Relaxed surfaces of Cs3Y3HgCd2Se9 (Cmcm)

Miller indices refer to the conventional cell with roughly a = 12.7 Å, b = 15.8 Å, c = 11.1 Å. A slab's termination, or an adsorbate's site, needn't be the most stable one. Unless it was free, the lattice is the bulk crystal's, which may come from another functional.

A (110) slab (8 Cd, 12 Cs, 4 Hg, 36 Se and 12 Y atoms), relaxed in r2SCAN+rVV10:
72
Lattice="10.1562 0 0 0 11.0753 0 0 0 35.1769" pbc="T T F"
Cs 1.445 2.769 8.504
Hg 5.159 2.769 8.493
Se 4.743 0.344 8.682
Se 4.743 5.194 8.682
Se 8.06 2.769 8.784
Y 7.37 0.02 9.607
Y 7.37 5.517 9.607
Se 6.778 8.306 9.643
Se 0.057 5.964 9.791
Cs 3.071 8.306 9.761
Se 0.057 10.649 9.791
Cd 9.294 8.306 10.435
Cd 8.301 2.769 11.411
Cs 4.273 2.769 11.992
Se 0.723 2.769 12.052
Se 7.304 0.525 12.328
Se 7.304 5.013 12.328
Y 0.026 5.554 12.645
Y 0.026 11.059 12.645
Se 2.829 6.028 13.071
Se 2.829 10.585 13.071
Cs 5.819 8.306 13.248
Se 9.428 8.306 13.168
Cd 1.857 8.306 13.83
Cd 0.819 2.769 14.723
Cs 7.019 2.769 15.254
Se 3.397 2.769 15.398
Se 10.007 0.49 15.496
Se 10.007 5.047 15.496
Y 2.671 5.54 15.94
Y 2.671 11.073 15.94
Se 5.509 5.962 16.366
Se 5.509 10.651 16.366
Se 1.95 8.306 16.499
Cs 8.498 8.306 16.649
Hg 4.654 8.306 17.014
Hg 3.328 2.769 18.163
Cs 9.64 2.769 18.528
Se 6.032 2.769 18.678
Se 2.474 0.424 18.811
Se 2.474 5.113 18.811
Y 5.311 0.002 19.237
Y 5.311 5.535 19.237
Se 8.131 6.028 19.681
Se 8.131 10.585 19.681
Se 4.585 8.306 19.779
Cs 0.963 8.306 19.923
Cd 7.163 8.306 20.454
Cd 6.125 2.769 21.347
Cs 2.163 2.769 21.929
Se 8.711 2.769 22.009
Se 5.153 0.49 22.106
Se 5.153 5.047 22.106
Y 7.956 0.016 22.532
Y 7.956 5.521 22.532
Se 0.678 6.062 22.849
Se 0.678 10.551 22.849
Se 7.259 8.306 23.125
Cs 3.709 8.306 23.185
Cd 9.837 8.306 23.766
Cd 8.845 2.769 24.742
Se 7.925 0.426 25.386
Cs 4.911 2.769 25.415
Se 7.925 5.111 25.386
Se 1.204 2.769 25.534
Y 0.612 5.558 25.57
Y 0.612 11.055 25.57
Se 10.078 8.306 26.393
Se 3.24 5.881 26.495
Se 3.24 10.731 26.495
Hg 2.823 8.306 26.684
Cs 6.537 8.306 26.673

A (010) slab (8 Cd, 12 Cs, 4 Hg, 36 Se and 12 Y atoms), relaxed in r2SCAN+rVV10:
72
Lattice="11.0753 0 0 0 12.7332 0 0 0 32.0316" pbc="T T F"
Cs 2.769 0 8.574
Cs 2.769 4.231 8.631
Cs 2.769 8.502 8.631
Se 5.848 0 10.131
Se 10.765 0 10.131
Se 5.912 4.243 10.154
Se 10.701 4.243 10.154
Se 5.912 8.49 10.154
Se 10.701 8.49 10.154
Hg 8.306 0 10.608
Cd 8.306 4.225 11.127
Cd 8.306 8.508 11.127
Se 2.769 6.367 11.243
Se 2.769 2.084 11.252
Se 2.769 10.649 11.252
Y 5.576 2.14 12.099
Y 11.037 2.14 12.099
Y 5.564 6.367 12.08
Y 11.049 6.367 12.08
Y 5.576 10.594 12.099
Y 11.037 10.594 12.099
Se 8.306 2.086 12.802
Se 8.306 6.367 12.845
Se 8.306 10.647 12.802
Cd 2.769 4.222 12.855
Cd 2.769 8.511 12.855
Hg 2.769 0 13.13
Se 0.393 0 14.046
Se 5.144 0 14.046
Se 0.474 4.246 14.028
Se 5.063 4.246 14.028
Se 0.474 8.488 14.028
Se 5.063 8.488 14.028
Cs 8.306 0 15.82
Cs 8.306 4.21 15.756
Cs 8.306 8.523 15.756
Cs 2.769 6.367 16.212
Cs 2.769 2.156 16.276
Cs 2.769 10.577 16.276
Se 6.012 2.121 18.004
Se 10.601 2.121 18.004
Se 5.931 6.367 17.985
Se 10.682 6.367 17.985
Se 6.012 10.612 18.004
Se 10.601 10.612 18.004
Hg 8.306 6.367 18.902
Se 2.769 0 19.186
Cd 8.306 2.145 19.176
Se 2.769 4.281 19.23
Se 2.769 8.452 19.23
Cd 8.306 10.588 19.176
Y 0.038 4.227 19.932
Y 5.5 4.227 19.932
Y 0.038 8.506 19.932
Y 5.5 8.506 19.932
Y 0.026 0 19.951
Y 5.512 0 19.951
Se 8.306 0 20.789
Se 8.306 4.282 20.779
Se 8.306 8.451 20.779
Cd 2.769 2.141 20.905
Cd 2.769 10.592 20.905
Hg 2.769 6.367 21.424
Se 0.374 2.123 21.877
Se 5.163 2.123 21.877
Se 0.31 6.367 21.9
Se 5.227 6.367 21.9
Se 0.374 10.61 21.877
Se 5.163 10.61 21.877
Cs 8.306 2.136 23.401
Cs 8.306 10.597 23.401
Cs 8.306 6.367 23.458

A (130) slab (12 Cd, 18 Cs, 6 Hg, 54 Se and 18 Y atoms), relaxed in r2SCAN+rVV10:
108
Lattice="11.0753 0 0 0 20.674 0 0 0 33.5985" pbc="T T F"
Cs 8.306 19.624 8.323
Se 5.999 1.395 9.464
Se 10.614 1.395 9.464
Se 2.769 3.687 9.564
Cs 8.306 15.395 10.001
Cd 8.306 1.906 10.552
Y 0.03 3.954 10.657
Y 5.508 3.954 10.657
Hg 2.769 6.227 10.666
Se 6.078 18.025 10.919
Se 10.535 18.025 10.919
Se 8.306 4.479 11
Se 2.769 20.328 11.02
Se 0.361 6.717 11.128
Se 5.177 6.717 11.128
Cs 8.306 11.239 11.63
Cd 2.769 2.184 11.735
Y 0.02 0.012 11.929
Y 5.517 0.012 11.929
Cd 8.306 18.544 12.161
Cs 2.769 9.478 12.43
Se 6.001 14.012 12.492
Se 10.612 14.012 12.492
Se 2.769 16.365 12.549
Se 8.306 0.417 12.826
Se 0.537 2.681 13.06
Se 5.001 2.681 13.06
Cs 8.306 7.28 13.096
Cd 2.769 18.931 13.264
Y 0.034 16.747 13.481
Y 5.504 16.747 13.481
Hg 8.306 14.492 13.597
Cs 2.769 5.447 14.199
Se 6.056 10.127 14.207
Se 10.557 10.127 14.207
Se 2.769 12.512 14.231
Se 8.306 17.087 14.375
Se 0.503 19.397 14.485
Se 5.035 19.397 14.485
Cs 8.306 3.44 14.667
Hg 2.769 15.189 14.962
Y 0.025 12.862 15.125
Y 5.512 12.862 15.125
Cd 8.306 10.629 15.424
Cs 2.769 1.468 15.735
Se 6.034 6.211 15.895
Se 10.579 6.211 15.895
Se 2.769 8.564 15.902
Se 8.306 13.215 15.998
Se 0.445 15.529 16.086
Se 5.093 15.529 16.086
Cs 8.306 20.177 16.291
Cd 2.769 11.175 16.519
Y 0 8.91 16.799
Y 5.538 8.91 16.799
Cd 8.306 6.645 17.079
Cs 2.769 18.317 17.308
Se 5.983 2.292 17.512
Se 10.63 2.292 17.512
Se 2.769 4.606 17.601
Se 8.306 9.257 17.696
Se 0.497 11.61 17.704
Se 5.041 11.61 17.704
Cs 8.306 16.353 17.864
Cd 2.769 7.192 18.175
Y 5.563 4.959 18.474
Y 11.05 4.959 18.474
Hg 8.306 2.632 18.636
Cs 2.769 14.381 18.931
Se 6.041 19.098 19.114
Se 10.572 19.098 19.114
Se 2.769 0.734 19.224
Se 8.306 5.309 19.367
Se 0.518 7.694 19.391
Se 5.02 7.694 19.391
Cs 8.306 12.374 19.399
Hg 2.769 3.329 20.002
Y 5.572 1.074 20.118
Y 11.041 1.074 20.118
Cd 8.306 19.564 20.335
Cs 2.769 10.541 20.502
Se 6.075 15.14 20.538
Se 10.538 15.14 20.538
Se 2.769 17.404 20.773
Se 8.306 1.456 21.049
Se 0.464 3.808 21.107
Se 5.074 3.808 21.107
Cs 8.306 8.343 21.169
Cd 2.769 19.951 21.437
Y 5.558 17.809 21.669
Y 11.055 17.809 21.669
Cd 8.306 15.637 21.863
Cs 2.769 6.582 21.969
Se 5.898 11.104 22.471
Se 10.715 11.104 22.471
Se 2.769 13.342 22.598
Se 8.306 18.166 22.579
Se 0.54 20.47 22.679
Se 4.998 20.47 22.679
Hg 8.306 11.594 22.933
Y 5.568 13.866 22.942
Y 11.045 13.866 22.942
Cd 2.769 15.915 23.047
Cs 2.769 2.426 23.597
Se 8.306 14.134 24.035
Se 0.462 16.426 24.135
Se 5.076 16.426 24.135
Cs 2.769 18.871 25.276

A (011) slab (12 Cd, 18 Cs, 6 Hg, 54 Se and 18 Y atoms), relaxed in r2SCAN+rVV10:
108
Lattice="12.7332 0 0 0 19.3163 0 0 0 30.9464" pbc="T T F"
Cd 4.242 5.493 8.457
Cd 8.491 5.493 8.457
Hg 0 5.459 8.623
Se 2.156 4.118 9.003
Se 10.577 4.118 9.003
Se 6.367 4.168 9.005
Se 4.241 7.838 9.467
Se 8.492 7.838 9.467
Se 0 7.878 9.504
Se 2.13 17.937 10.244
Se 6.367 17.907 10.15
Se 10.603 17.937 10.244
Cs 0 1.744 10.833
Cs 4.24 1.811 10.892
Cs 8.493 1.811 10.892
Y 2.126 6.542 10.919
Y 6.367 6.518 10.912
Y 10.607 6.542 10.919
Cs 0 11.386 11.084
Cs 4.241 11.388 11.127
Cs 8.492 11.388 11.127
Y 0 16.082 11.096
Y 4.245 16.081 11.122
Y 8.488 16.081 11.122
Se 2.122 14.278 11.303
Se 6.367 14.278 11.327
Se 10.611 14.278 11.303
Se 0 5.15 12.382
Se 4.244 5.211 12.424
Se 8.489 5.211 12.424
Se 2.112 8.872 12.671
Se 6.367 8.882 12.66
Se 10.621 8.872 12.671
Hg 6.367 18.423 12.657
Cd 2.127 18.269 12.799
Cd 10.606 18.269 12.799
Hg 0 7.406 13.645
Cd 4.244 7.54 13.56
Cd 8.489 7.54 13.56
Se 0 16.94 13.79
Se 4.258 16.959 13.79
Se 8.475 16.959 13.79
Se 2.121 1.271 13.959
Se 6.367 1.314 13.991
Se 10.612 1.271 13.959
Se 0 11.503 14.739
Se 4.24 11.508 14.801
Se 8.494 11.508 14.801
Cs 6.367 14.513 15.328
Cs 2.131 14.543 15.358
Cs 10.602 14.543 15.358
Y 0 0 15.473
Y 4.242 0 15.473
Y 8.491 0 15.473
Y 2.113 9.658 15.473
Y 6.367 9.658 15.473
Y 10.62 9.658 15.473
Cs 2.131 4.774 15.588
Cs 6.367 4.804 15.618
Cs 10.602 4.774 15.588
Se 4.24 7.808 16.145
Se 8.494 7.808 16.145
Se 0 7.814 16.208
Se 2.121 18.045 16.987
Se 6.367 18.002 16.956
Se 10.612 18.045 16.987
Se 0 2.376 17.156
Se 4.258 2.357 17.157
Se 8.475 2.357 17.157
Hg 0 11.91 17.302
Cd 4.244 11.776 17.387
Cd 8.489 11.776 17.387
Cd 2.127 1.047 18.147
Cd 10.606 1.047 18.147
Hg 6.367 0.893 18.29
Se 2.112 10.444 18.275
Se 6.367 10.434 18.287
Se 10.621 10.444 18.275
Se 4.244 14.105 18.522
Se 8.489 14.105 18.522
Se 0 14.166 18.565
Se 2.122 5.039 19.644
Se 6.367 5.038 19.619
Se 10.611 5.039 19.644
Y 4.245 3.235 19.825
Y 8.488 3.235 19.825
Cs 4.241 7.928 19.819
Cs 8.492 7.928 19.819
Y 0 3.234 19.851
Cs 0 7.93 19.863
Y 2.126 12.774 20.027
Y 6.367 12.798 20.034
Y 10.607 12.774 20.027
Cs 4.24 17.505 20.054
Cs 8.493 17.505 20.054
Cs 0 17.573 20.114
Se 2.13 1.379 20.703
Se 10.603 1.379 20.703
Se 6.367 1.409 20.796
Se 0 11.438 21.442
Se 4.241 11.478 21.48
Se 8.492 11.478 21.48
Se 6.367 15.148 21.942
Se 2.156 15.199 21.944
Se 10.577 15.199 21.944
Hg 0 13.857 22.324
Cd 4.242 13.823 22.49
Cd 8.491 13.823 22.49
